Relaxed surfaces of HfSm2N3 (Fddd)

Miller indices refer to the conventional cell with roughly a = 6.9 Å, b = 9.7 Å, c = 20.6 Å. A slab's termination, or an adsorbate's site, needn't be the most stable one. Unless it was free, the lattice is the bulk crystal's, which may come from another functional.

A (010) slab with N added as an adsorbate (8 Hf, 25 N and 16 Sm atoms), relaxed in RPBE with the first 24 atoms held:
49
Lattice="6.9641 0 0 -3.482 10.3451 0 0 0 23.0792" pbc="T T F"
N 2.458 0.693 6.591
Sm 0.857 2.501 6.582
Sm 4.366 2.672 6.582
N 2.765 4.479 6.591
Sm 0.892 6.042 6.639
Sm 0.849 9.476 6.639
N -1.085 7.762 6.665
N 2.826 7.756 6.665
N 6.185 0.725 6.78
N -0.962 4.447 6.78
Hf 4.362 6.093 6.863
Hf -2.621 9.425 6.863
N 0.673 2.595 8.935
N 4.55 2.577 8.935
N 4.442 5.952 8.943
N -2.701 9.566 8.943
Hf 6.062 0.865 9.009
Hf -0.839 4.307 9.009
Sm 2.624 0.887 9.075
Sm 2.599 4.286 9.075
N 0.778 5.927 9.122
Sm 2.572 7.741 9.14
Sm -0.831 7.776 9.14
N 0.963 9.591 9.122
N 6.022 0.753 11.215
Sm 4.473 2.58 11.464
N -0.779 4.424 11.512
N -0.657 7.76 11.527
Sm 0.869 2.509 11.558
N 2.549 4.39 11.628
Hf 0.802 6.054 11.604
Sm 4.389 6.111 11.571
N 2.377 7.763 11.649
Sm -2.67 9.498 11.642
N 2.754 0.778 11.683
Hf 0.816 9.48 11.659
Hf 2.611 4.326 13.723
N 0.985 5.79 13.751
N 0.724 9.558 13.765
N 4.259 2.776 13.95
N -2.895 9.303 13.913
Hf 3.054 1.11 13.99
N 1.224 2.534 13.97
Sm -0.956 4.411 14.024
N 4.118 5.85 14.006
Sm 2.411 7.688 14.022
Sm -1.036 8.5 14.847
Sm 0.18 0.82 15.138
N 2.228 0.243 15.739

A (010) slab with N added as an adsorbate (8 Hf, 25 N and 16 Sm atoms), relaxed in RPBE with the first 24 atoms held:
49
Lattice="6.9641 0 0 -3.482 10.3451 0 0 0 23.0792" pbc="T T F"
N 2.458 0.693 6.591
Sm 0.857 2.501 6.582
Sm 4.366 2.672 6.582
N 2.765 4.479 6.591
Sm 0.892 6.042 6.639
Sm 0.849 9.476 6.639
N -1.085 7.762 6.665
N 2.826 7.756 6.665
N 6.185 0.725 6.78
N -0.962 4.447 6.78
Hf 4.362 6.093 6.863
Hf -2.621 9.425 6.863
N 0.673 2.595 8.935
N 4.55 2.577 8.935
N 4.442 5.952 8.943
N -2.701 9.566 8.943
Hf 6.062 0.865 9.009
Hf -0.839 4.307 9.009
Sm 2.624 0.887 9.075
Sm 2.599 4.286 9.075
N 0.778 5.927 9.122
Sm 2.572 7.741 9.14
Sm -0.831 7.776 9.14
N 0.963 9.591 9.122
N -0.8 4.43 11.212
N 6.002 0.747 11.546
Sm 0.801 2.623 11.502
Sm 4.427 2.583 11.472
N 2.634 4.322 11.585
Hf 0.842 6.024 11.552
Sm 4.404 6.043 11.637
N 2.341 7.745 11.597
Sm -2.696 9.463 11.599
N 2.648 0.774 11.659
N -0.702 7.725 11.67
Hf 0.855 9.365 11.734
N 1.068 5.589 13.52
Hf 2.721 4.167 13.707
Hf 2.567 0.956 13.762
N 0.729 9.575 13.833
N 4.126 2.506 13.91
N 1.116 2.589 13.964
N -2.503 9.843 14.049
Sm 6.071 0.929 14.053
N 4.171 5.843 14.077
Sm -1.185 7.947 14.295
Sm 2.013 7.383 14.585
Sm -0.599 4.799 14.838
N 0.127 6.756 15.74

A (010) slab (8 Hf, 24 N and 16 Sm atoms), relaxed in RPBE with the first 24 atoms held:
48
Lattice="6.9641 0 0 -3.482 10.3451 0 0 0 23.0792" pbc="T T F"
N 2.458 0.693 6.591
Sm 0.857 2.501 6.582
Sm 4.366 2.672 6.582
N 2.765 4.479 6.591
Sm 0.892 6.042 6.639
Sm 0.849 9.476 6.639
N -1.085 7.762 6.665
N 2.826 7.756 6.665
N 6.185 0.725 6.78
N -0.962 4.447 6.78
Hf 4.362 6.093 6.863
Hf -2.621 9.425 6.863
N 0.673 2.595 8.935
N 4.55 2.577 8.935
N 4.442 5.952 8.943
N -2.701 9.566 8.943
Hf 6.062 0.865 9.009
Hf -0.839 4.307 9.009
Sm 2.624 0.887 9.075
Sm 2.599 4.286 9.075
N 0.778 5.927 9.122
Sm 2.572 7.741 9.14
Sm -0.831 7.776 9.14
N 0.963 9.591 9.122
Sm 0.832 2.57 11.443
Sm 4.392 2.603 11.443
N 6.002 0.753 11.459
N -0.778 4.42 11.459
Sm 4.365 6.059 11.509
Sm -2.624 9.459 11.509
N 2.701 0.778 11.638
N 2.523 4.395 11.638
Hf 0.841 6.038 11.579
N -0.672 7.75 11.646
N 2.413 7.767 11.646
Hf 0.9 9.48 11.579
Hf 2.621 0.921 13.718
Hf 2.603 4.253 13.718
N 0.962 5.897 13.801
N 0.78 9.621 13.801
Sm 6.116 0.871 13.944
N 1.085 2.582 13.917
N 4.139 2.591 13.917
Sm -0.893 4.302 13.944
N 4.201 5.868 13.989
Sm 2.6 7.676 14
Sm -0.858 7.842 14
N -2.46 9.649 13.989
